Relaxed surfaces of Sc2Ti5O13 (Cmcm)

Miller indices refer to the conventional cell with roughly a = 3.8 Å, b = 10.2 Å, c = 24.4 Å. A slab's termination, or an adsorbate's site, needn't be the most stable one. Unless it was free, the lattice is the bulk crystal's, which may come from another functional.

A (001) slab (52 O, 8 Sc and 20 Ti atoms), relaxed in r2SCAN with the first 26 atoms held:
80
Lattice="1.8873 5.1389 0 -7.5492 0 0 0 0 38.1133" pbc="T T F"
O -5.659 3.4 6.214
O -1.885 3.4 6.214
O -5.661 0.416 6.688
O -1.886 0.416 6.688
Ti -5.66 4.989 6.883
Ti -1.886 4.989 6.883
Sc -5.66 2.21 7.844
Sc -1.886 2.209 7.844
O -3.773 1.602 8.18
O 0.001 1.602 8.18
O -5.662 4.209 8.608
O -1.888 4.209 8.608
Ti -3.775 0.478 9.895
Ti 0 0.478 9.895
O -5.662 1.133 9.895
O -1.887 1.133 9.895
O -5.662 4.285 11.193
O -1.887 4.285 11.193
O -3.775 1.679 11.626
O 0 1.679 11.626
Sc -5.662 2.318 11.843
Sc -1.887 2.318 11.843
O -5.662 0.495 12.921
O -1.887 0.495 12.921
Ti -3.775 0.076 12.988
Ti 0 0.076 12.988
O -5.662 3.419 13.604
O -1.888 3.419 13.604
O -3.774 0.418 14.874
O 0.001 0.418 14.874
Ti -5.66 3.683 15.537
Ti -1.885 3.683 15.537
O -3.776 3.282 15.676
O -0.001 3.282 15.676
O -5.662 1.865 16.36
O -1.887 1.865 16.36
Ti -3.778 1.463 16.498
Ti -0.003 1.463 16.498
O -5.664 4.73 17.159
O -1.89 4.73 17.159
O -3.775 1.725 18.433
O 0 1.725 18.433
Ti -5.662 5.069 19.046
Ti -1.888 5.069 19.046
O -3.776 4.64 19.114
O -0.002 4.64 19.114
Sc -3.775 2.822 20.201
Sc -0.001 2.822 20.201
O -5.663 3.463 20.421
O -1.888 3.463 20.421
O -3.776 0.854 20.836
O -0.002 0.854 20.836
O -3.776 4.022 22.136
O -0.001 4.022 22.136
Ti -5.663 4.654 22.129
Ti -1.888 4.654 22.129
O -3.776 0.896 23.421
O -0.002 0.896 23.421
O -5.663 3.474 23.848
O -1.888 3.474 23.848
Sc -3.775 2.855 24.147
Sc -0.001 2.855 24.147
O -3.776 4.708 25.134
O -0.002 4.708 25.134
Ti -3.775 0.012 25.164
Ti -0.001 0.012 25.164
O -3.776 1.705 25.898
O -0.001 1.705 25.898
O -5.664 4.548 27.039
O -1.889 4.548 27.039
Ti -3.776 1.296 27.963
Ti -0.002 1.296 27.963
O -5.662 1.678 27.978
O -1.888 1.678 27.978
Ti -5.662 3.644 28.561
Ti -1.887 3.644 28.561
O -3.776 3.114 28.773
O -0.002 3.114 28.773
O -3.774 0.12 29.392
O 0.001 0.12 29.392

A (001) slab with H2O added as an adsorbate (2 H, 53 O, 8 Sc and 20 Ti atoms), relaxed in r2SCAN with the first 26 atoms held:
83
Lattice="1.8873 5.1389 0 -7.5492 0 0 0 0 38.1133" pbc="T T F"
O -5.659 3.4 6.214
O -1.885 3.4 6.214
O -5.661 0.416 6.688
O -1.886 0.416 6.688
Ti -5.66 4.989 6.883
Ti -1.886 4.989 6.883
Sc -5.66 2.21 7.844
Sc -1.886 2.209 7.844
O -3.773 1.602 8.18
O 0.001 1.602 8.18
O -5.662 4.209 8.608
O -1.888 4.209 8.608
Ti -3.775 0.478 9.895
Ti 0 0.478 9.895
O -5.662 1.133 9.895
O -1.887 1.133 9.895
O -5.662 4.285 11.193
O -1.887 4.285 11.193
O -3.775 1.679 11.626
O 0 1.679 11.626
Sc -5.662 2.318 11.843
Sc -1.887 2.318 11.843
O -5.662 0.495 12.921
O -1.887 0.495 12.921
Ti -3.775 0.076 12.988
Ti 0 0.076 12.988
O -5.669 3.422 13.602
O -1.896 3.422 13.602
O -3.775 0.418 14.879
O -0.001 0.418 14.877
Ti -5.669 3.674 15.542
Ti -1.896 3.677 15.544
O -3.783 3.286 15.66
O -0.009 3.285 15.658
O -5.668 1.868 16.364
O -1.894 1.868 16.367
Ti -3.782 1.48 16.488
Ti -0.008 1.482 16.482
O -5.678 4.732 17.149
O -1.902 4.732 17.153
O -3.782 1.738 18.423
O -0.004 1.739 18.419
Ti -5.678 5.072 19.033
Ti -1.905 5.069 19.041
O -3.791 4.697 19.104
O -0.015 4.7 19.105
Sc -3.786 2.838 20.175
Sc -0.016 2.84 20.173
O -5.678 3.495 20.384
O -1.903 3.494 20.376
O -3.801 0.882 20.84
O -0.022 0.881 20.832
O -3.789 4.024 22.124
O -0.02 4.029 22.126
Ti -5.688 4.686 22.111
Ti -1.919 4.702 22.139
O -3.805 0.901 23.427
O -0.024 0.919 23.399
O -5.676 3.514 23.853
O -1.907 3.499 23.881
Sc -3.791 2.851 24.133
Sc -0.013 2.873 24.121
Ti -0.015 0.007 25.14
O -3.793 4.732 25.136
O -0.014 4.747 25.138
Ti -1.911 5.114 25.221
O -3.796 1.722 25.878
O 0.021 1.74 25.856
O -5.669 4.612 27.02
O -1.918 4.608 27.102
Ti -3.764 1.413 27.892
Ti -0.009 1.43 27.872
O -5.658 1.731 27.942
O -1.888 1.733 27.864
Ti -5.662 3.755 28.556
Ti -1.885 3.75 28.723
O -3.79 3.19 28.772
O 0.016 3.183 28.751
O -0.04 0.238 29.369
O -3.7 0.26 29.434
H -1.143 1.844 30.524
H -2.665 1.901 30.562
O -1.881 2.473 30.583

A (001) slab with H2O added as an adsorbate (2 H, 53 O, 8 Sc and 20 Ti atoms), relaxed in r2SCAN with the first 24 atoms held:
83
Lattice="1.8873 5.1389 0 -7.5492 0 0 0 0 38.1133" pbc="T T F"
O -3.772 0.251 6.214
O 0.003 0.251 6.214
O -3.771 3.205 6.794
O 0.003 3.205 6.794
Ti -5.659 3.753 6.972
Ti -1.885 3.753 6.972
Ti -3.77 1.409 7.698
Ti 0.004 1.409 7.698
O -5.66 1.795 7.66
O -1.885 1.795 7.659
O -5.659 4.622 8.523
O -1.885 4.622 8.523
O -3.775 1.721 9.768
O 0 1.721 9.768
Ti -5.662 5.063 10.383
Ti -1.887 5.063 10.383
O -3.775 4.644 10.45
O 0 4.644 10.45
Sc -3.775 2.821 11.528
Sc 0 2.821 11.528
O -5.662 3.46 11.745
O -1.887 3.46 11.745
O -3.775 0.854 12.178
O 0 0.854 12.178
O -3.774 3.996 13.484
O 0 3.997 13.484
Ti -5.671 4.671 13.48
Ti -1.895 4.669 13.476
O -3.783 0.862 14.764
O -0.009 0.862 14.766
O -5.662 3.472 15.234
O -1.886 3.472 15.233
Sc -3.773 2.82 15.437
Sc 0.004 2.817 15.443
O -3.773 4.684 16.501
O 0.001 4.685 16.502
Ti -5.662 5.051 16.575
Ti -1.887 5.05 16.563
O -3.767 1.719 17.185
O 0.013 1.717 17.19
O -1.885 4.707 18.45
O -5.661 4.708 18.459
Ti 0.014 1.447 19.132
Ti -3.77 1.462 19.117
O -5.652 1.838 19.249
O -1.876 1.843 19.24
O -3.767 3.263 19.938
O 0.009 3.26 19.951
Ti -1.876 3.645 20.046
Ti -5.655 3.653 20.083
O -3.754 0.396 20.725
O 0.014 0.391 20.742
O -5.645 3.384 22.007
O -1.886 3.386 21.998
Ti -3.757 0.042 22.593
Ti -7.526 0.058 22.648
O -5.638 0.422 22.686
O -1.876 0.424 22.689
Sc -1.858 2.282 23.75
Sc -5.66 2.298 23.76
O 0.016 1.639 23.936
O -3.756 1.635 23.977
O -5.64 4.244 24.433
O -1.856 4.24 24.421
Ti -3.793 0.486 25.629
O -5.643 1.067 25.654
O -1.867 1.095 25.716
Ti 0.067 0.413 25.776
O -1.969 4.196 26.98
O -5.576 4.278 27.073
O -3.798 1.602 27.398
O 0.062 1.673 27.431
Sc -1.87 2.182 27.61
Sc -5.645 2.363 27.888
Ti -1.89 5.064 28.596
O -1.963 0.42 28.791
Ti 0.006 0.082 28.98
O -5.524 0.475 28.958
O -1.79 3.345 29.405
O -5.653 3.547 29.517
H -1.172 2.795 29.963
O -0.102 1.428 30.314
H -6.829 1.834 30.613

A (001) slab with H2O added as an adsorbate (2 H, 53 O, 8 Sc and 20 Ti atoms), relaxed in r2SCAN with the first 24 atoms held:
83
Lattice="1.8873 5.1389 0 -7.5492 0 0 0 0 38.1133" pbc="T T F"
O -3.772 0.251 6.214
O 0.003 0.251 6.214
O -3.771 3.205 6.794
O 0.003 3.205 6.794
Ti -5.659 3.753 6.972
Ti -1.885 3.753 6.972
Ti -3.77 1.409 7.698
Ti 0.004 1.409 7.698
O -5.66 1.795 7.66
O -1.885 1.795 7.659
O -5.659 4.622 8.523
O -1.885 4.622 8.523
O -3.775 1.721 9.768
O 0 1.721 9.768
Ti -5.662 5.063 10.383
Ti -1.887 5.063 10.383
O -3.775 4.644 10.45
O 0 4.644 10.45
Sc -3.775 2.821 11.528
Sc 0 2.821 11.528
O -5.662 3.46 11.745
O -1.887 3.46 11.745
O -3.775 0.854 12.178
O 0 0.854 12.178
O -3.775 4.007 13.475
O 0 4.007 13.475
Ti -5.662 4.66 13.475
Ti -1.887 4.659 13.474
O -3.775 0.854 14.771
O -0.001 0.854 14.773
O -5.662 3.459 15.203
O -1.887 3.46 15.204
Sc -3.775 2.821 15.422
Sc 0 2.82 15.424
O -3.776 4.642 16.501
O 0 4.642 16.501
Ti -5.661 5.065 16.568
Ti -1.887 5.064 16.564
O -3.775 1.721 17.182
O 0.002 1.72 17.184
O -5.663 4.724 18.457
O -1.889 4.723 18.451
Ti -3.779 1.46 19.115
Ti -0.001 1.457 19.12
O -5.661 1.861 19.255
O -1.886 1.862 19.251
O -3.775 3.277 19.939
O 0.001 3.277 19.942
Ti -5.659 3.682 20.082
Ti -1.883 3.678 20.068
O -3.771 0.412 20.733
O 0.002 0.413 20.743
O -5.66 3.42 22.016
O -1.888 3.416 22.006
Ti -3.774 0.068 22.618
Ti 0.003 0.075 22.638
O -5.658 0.504 22.692
O -1.887 0.502 22.693
Sc -5.668 2.33 23.779
Sc -1.879 2.326 23.773
O -3.773 1.688 24.001
O 0 1.684 23.99
O -5.656 4.289 24.434
O -1.886 4.293 24.406
Ti -3.784 0.53 25.673
Ti 0.015 0.5 25.735
O -5.665 1.129 25.695
O -1.882 1.113 25.705
O -1.92 4.229 26.964
O -5.628 4.292 27.058
O -3.789 1.65 27.369
O 0.016 1.678 27.409
Sc -1.895 2.237 27.685
Sc -5.652 2.304 27.748
Ti -1.89 5.001 28.665
O -1.939 0.448 28.849
Ti -5.657 5.114 28.842
O -5.603 0.469 28.894
O -1.844 3.394 29.373
O -5.697 3.477 29.449
H -0.786 2.131 30.273
O -0.028 1.515 30.373
H 0.759 2.094 30.363

A (001) slab (52 O, 8 Sc and 20 Ti atoms), relaxed in r2SCAN with the first 24 atoms held:
80
Lattice="1.8873 5.1389 0 -7.5492 0 0 0 0 38.1133" pbc="T T F"
O -3.772 0.251 6.214
O 0.003 0.251 6.214
O -3.771 3.205 6.794
O 0.003 3.205 6.794
Ti -5.659 3.753 6.972
Ti -1.885 3.753 6.972
Ti -3.77 1.409 7.698
Ti 0.004 1.409 7.698
O -5.66 1.795 7.66
O -1.885 1.795 7.659
O -5.659 4.622 8.523
O -1.885 4.622 8.523
O -3.775 1.721 9.768
O 0 1.721 9.768
Ti -5.662 5.063 10.383
Ti -1.887 5.063 10.383
O -3.775 4.644 10.45
O 0 4.644 10.45
Sc -3.775 2.821 11.528
Sc 0 2.821 11.528
O -5.662 3.46 11.745
O -1.887 3.46 11.745
O -3.775 0.854 12.178
O 0 0.854 12.178
O -3.775 4.007 13.475
O 0 4.007 13.475
Ti -5.662 4.66 13.475
Ti -1.887 4.66 13.475
O -3.776 0.854 14.772
O -0.001 0.854 14.772
O -5.662 3.459 15.204
O -1.887 3.459 15.204
Sc -3.774 2.821 15.422
Sc 0 2.821 15.422
O -3.775 4.642 16.501
O -0.001 4.642 16.501
Ti -5.66 5.064 16.567
Ti -1.885 5.064 16.567
O -3.773 1.721 17.183
O 0.001 1.721 17.183
O -5.664 4.725 18.454
O -1.889 4.724 18.454
Ti -3.778 1.461 19.117
Ti -0.003 1.46 19.117
O -5.661 1.864 19.253
O -1.886 1.864 19.253
O -3.775 3.278 19.942
O 0 3.278 19.943
Ti -5.658 3.682 20.077
Ti -1.883 3.682 20.076
O -3.772 0.415 20.737
O 0.003 0.415 20.737
O -5.661 3.424 22.014
O -1.888 3.424 22.014
Ti -3.774 0.077 22.627
Ti 0 0.078 22.628
O -5.66 0.514 22.694
O -1.885 0.513 22.693
Sc -5.661 2.334 23.784
Sc -1.886 2.334 23.784
O -3.773 1.692 24.004
O 0.001 1.692 24.004
O -5.659 4.298 24.417
O -1.885 4.298 24.416
Ti -3.773 0.523 25.699
Ti 0.001 0.523 25.699
O -5.661 1.118 25.701
O -1.886 1.117 25.701
O -5.66 4.237 26.994
O -1.887 4.237 26.994
O -3.774 1.64 27.405
O 0.001 1.64 27.406
Sc -5.66 2.244 27.762
Sc -1.886 2.244 27.762
Ti -5.66 5.018 28.709
Ti -1.886 5.017 28.708
O -5.66 0.45 28.905
O -1.886 0.449 28.904
O -5.659 3.432 29.389
O -1.885 3.431 29.389
